Relaxed surfaces of NaSnN (R3m)

Miller indices refer to the conventional cell with roughly a = 3.2 Å, c = 15.6 Å. A slab's termination, or an adsorbate's site, needn't be the most stable one. Unless it was free, the lattice is the bulk crystal's, which may come from another functional.

A (11-20) slab (6 N, 6 Na and 6 Sn atoms), relaxed in r2SCAN:
18
Lattice="5.7599 0 0 1.92 5.4968 0 0 0 23.1337" pbc="T T F"
Na 2.399 5.182 6.916
Sn 3.816 1.627 7.141
N 1.887 1.326 7.616
Sn 0.959 2.67 8.93
N 4.712 1.811 9.065
Na 2.836 0.008 9.424
Na 5.708 0.192 10.608
Sn 3.732 2.832 10.725
N 1.827 1.775 10.788
N 4.707 1.775 12.345
Sn 6.612 2.832 12.408
Na 2.828 0.192 12.526
Na 5.716 0.008 13.71
N 1.832 1.811 14.069
Sn 3.839 2.67 14.204
N 4.767 1.326 15.518
Sn 0.936 1.627 15.993
Na 5.279 5.182 16.218

A (11-20) slab with H added as an adsorbate (1 H, 12 N, 12 Na and 12 Sn atoms, net moment 1 μB), relaxed in r2SCAN with the first 18 atoms held:
37
Lattice="-3.8399 5.4968 0 -7.6799 -5.4968 0 0 0 23.1337" pbc="T T F"
Na -11.041 -0.315 5.666
Na -5.281 -0.315 5.666
Sn -7.704 1.627 5.891
Sn -1.944 1.627 5.891
N -9.633 1.326 6.366
N -3.873 1.326 6.366
Sn -6.721 -2.827 7.68
Sn -4.801 2.67 7.68
N -8.727 -3.685 7.815
N -6.807 1.811 7.815
Na -8.684 0.008 8.174
Na -2.924 0.008 8.174
Na -7.732 -5.305 9.358
Na -5.812 0.192 9.358
N -5.853 -3.722 9.538
Sn -3.948 -2.665 9.475
N -3.933 1.775 9.538
Sn -2.028 2.832 9.475
N -8.742 -3.724 11.1
N -6.808 1.783 11.135
Sn -6.836 -2.656 11.156
Sn -4.903 2.848 11.153
Na -8.699 0.2 11.267
Na -2.945 0.186 11.258
Na -0.116 0.08 12.59
Na -5.687 0.068 12.655
N -5.857 -3.69 12.792
N -3.922 1.775 12.795
Sn -1.997 2.813 12.82
Sn -3.894 -2.758 12.889
N -6.789 1.345 14.26
N -8.646 -3.642 14.368
Na -8.304 -0.601 14.7
Sn -4.83 2.322 14.684
Sn -6.683 -3.693 14.758
Na -2.43 0.173 15.013
H -7.228 1.585 15.155

A (11-20) slab with H added as an adsorbate (1 H, 12 N, 12 Na and 12 Sn atoms, net moment 1 μB), relaxed in r2SCAN with the first 18 atoms held:
37
Lattice="-3.8399 5.4968 0 -7.6799 -5.4968 0 0 0 23.1337" pbc="T T F"
Na -11.041 -0.315 5.666
Na -5.281 -0.315 5.666
Sn -7.704 1.627 5.891
Sn -1.944 1.627 5.891
N -9.633 1.326 6.366
N -3.873 1.326 6.366
Sn -6.721 -2.827 7.68
Sn -4.801 2.67 7.68
N -8.727 -3.685 7.815
N -6.807 1.811 7.815
Na -8.684 0.008 8.174
Na -2.924 0.008 8.174
Na -7.732 -5.305 9.358
Na -5.812 0.192 9.358
N -5.853 -3.722 9.538
Sn -3.948 -2.665 9.475
N -3.933 1.775 9.538
Sn -2.028 2.832 9.475
N -8.74 -3.735 11.108
N -6.823 1.8 11.103
Sn -4.912 2.822 11.148
Sn -6.834 -2.642 11.153
Na -8.652 0.198 11.288
Na -2.957 0.167 11.252
Na -7.579 -5.393 12.565
Na -5.83 0.088 12.705
N -5.872 -3.702 12.81
Sn -3.959 -2.711 12.871
N -3.934 1.749 12.863
Sn -1.969 2.708 12.895
N -6.741 1.587 14.236
N -1.051 1.488 14.378
Sn -5.122 2.789 14.384
H -0.96 0.469 14.458
Na -3.147 0.172 14.584
Sn -6.8 -3.11 14.743
Na -8.304 0.081 14.933

A (11-20) slab (12 N, 12 Na and 12 Sn atoms), relaxed in r2SCAN with the first 18 atoms held:
36
Lattice="-3.8399 5.4968 0 -7.6799 -5.4968 0 0 0 23.1337" pbc="T T F"
Na -11.041 -0.315 5.666
Na -5.281 -0.315 5.666
Sn -7.704 1.627 5.891
Sn -1.944 1.627 5.891
N -9.633 1.326 6.366
N -3.873 1.326 6.366
Sn -6.721 -2.827 7.68
Sn -4.801 2.67 7.68
N -8.727 -3.685 7.815
N -6.807 1.811 7.815
Na -8.684 0.008 8.174
Na -2.924 0.008 8.174
Na -7.732 -5.305 9.358
Na -5.812 0.192 9.358
N -5.853 -3.722 9.538
Sn -3.948 -2.665 9.475
N -3.933 1.775 9.538
Sn -2.028 2.832 9.475
N -8.739 -3.719 11.098
N -6.815 1.777 11.095
Sn -6.83 -2.655 11.151
Na -2.927 0.187 11.236
Sn -4.907 2.814 11.163
Na -8.669 0.179 11.303
Na -0.052 0.06 12.535
Na -5.703 -0.014 12.558
N -5.867 -3.674 12.835
N -3.923 1.739 12.864
Sn -1.967 2.746 12.902
Sn -7.704 2.628 12.956
N -6.763 1.208 14.195
N -8.691 -3.967 14.301
Na -2.681 0.019 14.64
Sn -5.091 2.303 14.597
Sn -6.763 -3.713 14.782
Na -8.239 -0.329 14.92

A (11-20) slab (12 N, 12 Na and 12 Sn atoms), relaxed in HSE06+D4 with the first 18 atoms held:
36
Lattice="-3.8399 5.4968 0 -7.6799 -5.4968 0 0 0 23.1337" pbc="T T F"
Na -11.041 -0.315 5.666
Na -5.281 -0.315 5.666
Sn -7.704 1.627 5.891
Sn -1.944 1.627 5.891
N -9.633 1.326 6.366
N -3.873 1.326 6.366
Sn -6.721 -2.827 7.68
Sn -4.801 2.67 7.68
N -8.727 -3.685 7.815
N -6.807 1.811 7.815
Na -8.684 0.008 8.174
Na -2.924 0.008 8.174
Na -7.732 -5.305 9.358
Na -5.812 0.192 9.358
N -5.853 -3.722 9.538
Sn -3.948 -2.665 9.475
N -3.933 1.775 9.538
Sn -2.028 2.832 9.475
N -8.729 -3.714 11.073
Sn -6.829 -2.675 11.137
N -6.809 1.783 11.073
Sn -4.909 2.822 11.137
Na -8.687 0.185 11.253
Na -2.927 0.185 11.253
Na -5.808 -0.001 12.404
Na -0.048 -0.001 12.404
N -5.841 -3.683 12.781
N -3.922 1.814 12.781
Sn -7.682 2.661 12.91
Sn -1.922 2.661 12.91
N -6.747 1.326 14.214
N -0.987 1.326 14.214
Sn -6.746 -3.882 14.68
Sn -4.826 1.614 14.68
Na -8.17 -0.299 14.886
Na -2.41 -0.299 14.886

A (11-20) slab with H added as an adsorbate (1 H, 12 N, 12 Na and 12 Sn atoms, net moment 1 μB), relaxed in HSE06+D4 with the first 18 atoms held:
37
Lattice="-3.8399 5.4968 0 -7.6799 -5.4968 0 0 0 23.1337" pbc="T T F"
Na -11.041 -0.315 5.666
Na -5.281 -0.315 5.666
Sn -7.704 1.627 5.891
Sn -1.944 1.627 5.891
N -9.633 1.326 6.366
N -3.873 1.326 6.366
Sn -6.721 -2.827 7.68
Sn -4.801 2.67 7.68
N -8.727 -3.685 7.815
N -6.807 1.811 7.815
Na -8.684 0.008 8.174
Na -2.924 0.008 8.174
Na -7.732 -5.305 9.358
Na -5.812 0.192 9.358
N -5.853 -3.722 9.538
Sn -3.948 -2.665 9.475
N -3.933 1.775 9.538
Sn -2.028 2.832 9.475
N -8.737 -3.718 11.078
Sn -6.839 -2.663 11.135
N -6.805 1.789 11.11
Sn -4.905 2.84 11.132
Na -8.693 0.192 11.238
Na -2.938 0.181 11.238
Na -0.116 0.066 12.53
Na -5.681 0.078 12.611
N -5.852 -3.693 12.749
Sn -3.9 -2.759 12.841
N -3.911 1.783 12.757
Sn -1.994 2.805 12.779
N -6.784 1.367 14.212
N -8.645 -3.643 14.317
Na -8.309 -0.564 14.612
Sn -4.831 2.338 14.62
Sn -6.69 -3.703 14.693
Na -2.425 0.169 14.946
H -7.211 1.601 15.112
